Relaxed surfaces of AgCoO2 (R-3m)

Miller indices refer to the conventional cell with roughly a = 2.9 Å, c = 18.4 Å. A slab's termination, or an adsorbate's site, needn't be the most stable one. Unless it was free, the lattice is the bulk crystal's, which may come from another functional.

A (01-12) slab (7 Ag, 7 Co and 14 O atoms), relaxed in r2SCAN+U:
28
Lattice="2.8671 0 0 0 6.3468 0 0 0 29.8795" pbc="T T F"
O 0 3.105 7.331
Ag 0 5.138 7.699
Co 1.434 2.041 7.855
O 0 0.816 8.266
O 1.434 2.382 9.655
Ag 1.434 4.442 10.104
Co 0 1.236 10.158
O 1.434 0.102 10.697
O 0 1.726 12.002
Co 1.434 0.585 12.548
Ag 0 3.765 12.526
O 0 5.79 13.091
O 1.434 1.078 14.395
Ag 1.434 3.109 14.94
Co 0 6.282 14.94
O 1.434 5.139 15.485
O 0 0.428 16.788
Co 1.434 5.633 17.331
Ag 0 2.453 17.353
O 0 4.491 17.877
O 1.434 6.116 19.182
Co 0 4.982 19.721
Ag 1.434 1.776 19.776
O 1.434 3.835 20.224
O 0 5.402 21.613
Co 1.434 4.177 22.024
Ag 0 1.079 22.181
O 0 3.113 22.549

A (11-20) slab (8 Ag, 8 Co and 16 O atoms), relaxed in r2SCAN+U:
32
Lattice="4.966 0 0 1.6553 6.1272 0 0 0 24.435" pbc="T T F"
Ag 0 0 7.198
O 4.864 2.076 7.243
O 1.757 4.051 7.243
Co 3.311 3.064 7.367
Ag 2.483 0 8.547
Co 0.828 3.064 8.603
O 2.46 2.11 8.651
O 4.161 4.017 8.651
Ag 0 0 10.048
O 4.965 2.105 10.072
Co 3.311 3.064 10.094
O 1.657 4.023 10.072
Ag 2.483 0 11.484
O 2.482 2.103 11.502
Co 0.828 3.064 11.494
O 4.14 4.024 11.502
O 4.965 2.103 12.933
Co 3.311 3.064 12.941
O 1.657 4.024 12.933
Ag 0 0 12.95
Co 0.828 3.064 14.341
Ag 2.483 0 14.387
O 2.482 2.105 14.362
O 4.14 4.023 14.362
O 4.943 2.11 15.784
Co 3.311 3.064 15.831
O 1.678 4.017 15.784
Ag 0 0 15.888
Co 0.828 3.064 17.068
Ag 2.483 0 17.237
O 2.381 2.076 17.192
O 4.24 4.051 17.192

A (01-15) slab (14 Ag, 14 Co and 28 O atoms), relaxed in r2SCAN+U:
56
Lattice="2.8671 0 0 0 14.7876 0 0 0 28.8035" pbc="T T F"
Ag 0 14.704 7.376
O 1.434 11.601 8.135
O 0 4.286 8.187
O 0 1.831 8.343
Co 1.434 3.117 8.352
O 1.434 9.162 8.449
Co 0 10.406 8.387
Ag 0 6.118 9.161
Ag 1.434 13.305 9.26
O 1.434 2.836 10.166
O 0 10.262 10.214
Co 0 1.582 10.258
Co 1.434 9.006 10.324
O 1.434 0.313 10.387
O 0 7.761 10.458
Ag 1.434 4.686 11.238
Ag 0 11.998 11.36
O 0 1.456 12.156
O 1.434 8.876 12.248
Co 1.434 0.203 12.321
Co 0 7.622 12.368
O 1.434 6.37 12.501
O 0 13.741 12.495
Ag 0 3.25 13.301
Ag 1.434 10.596 13.431
O 1.434 0.092 14.23
O 0 7.486 14.279
Co 1.434 6.227 14.402
Co 0 13.62 14.402
O 0 4.967 14.525
O 1.434 12.362 14.574
Ag 1.434 1.857 15.373
Ag 0 9.203 15.503
O 1.434 6.084 16.303
O 0 13.5 16.309
Co 0 4.831 16.435
Co 1.434 12.25 16.482
O 1.434 3.578 16.556
O 0 10.997 16.647
Ag 0 0.456 17.443
Ag 1.434 7.767 17.565
O 0 4.692 18.345
O 1.434 12.14 18.417
Co 1.434 3.447 18.479
Co 0 10.872 18.545
O 0 2.191 18.589
O 1.434 9.617 18.637
Ag 1.434 13.936 19.543
Ag 0 6.335 19.643
Co 0 2.047 20.417
O 1.434 3.291 20.355
Co 1.434 9.336 20.452
O 0 10.622 20.461
O 0 8.168 20.616
O 1.434 0.852 20.668
Ag 0 12.537 21.427

A (01-18) slab (7 Ag, 7 Co and 14 O atoms), relaxed in r2SCAN+U:
28
Lattice="2.8671 0 0 0 9.0213 0 0 0 24.8041" pbc="T T F"
O 0 1.452 7.275
Ag 1.434 7.202 7.344
Co 1.434 2.684 7.499
O 0 3.903 7.531
O 1.434 8.653 8.911
Ag 0 5.375 8.961
Co 0 0.872 9.059
O 1.434 2.118 9.244
O 0 6.783 10.545
Ag 1.434 3.597 10.728
Co 1.434 8.048 10.712
O 0 0.274 10.895
O 1.434 4.998 12.273
Ag 0 1.732 12.402
Co 0 6.242 12.402
O 1.434 7.487 12.531
O 0 3.189 13.909
Co 1.434 4.437 14.092
Ag 1.434 8.888 14.076
O 0 5.701 14.259
O 1.434 1.345 15.56
Co 0 2.591 15.745
Ag 0 7.11 15.843
O 1.434 3.831 15.893
Co 1.434 0.779 17.305
O 0 8.582 17.273
O 0 2.011 17.529
Ag 1.434 5.282 17.46
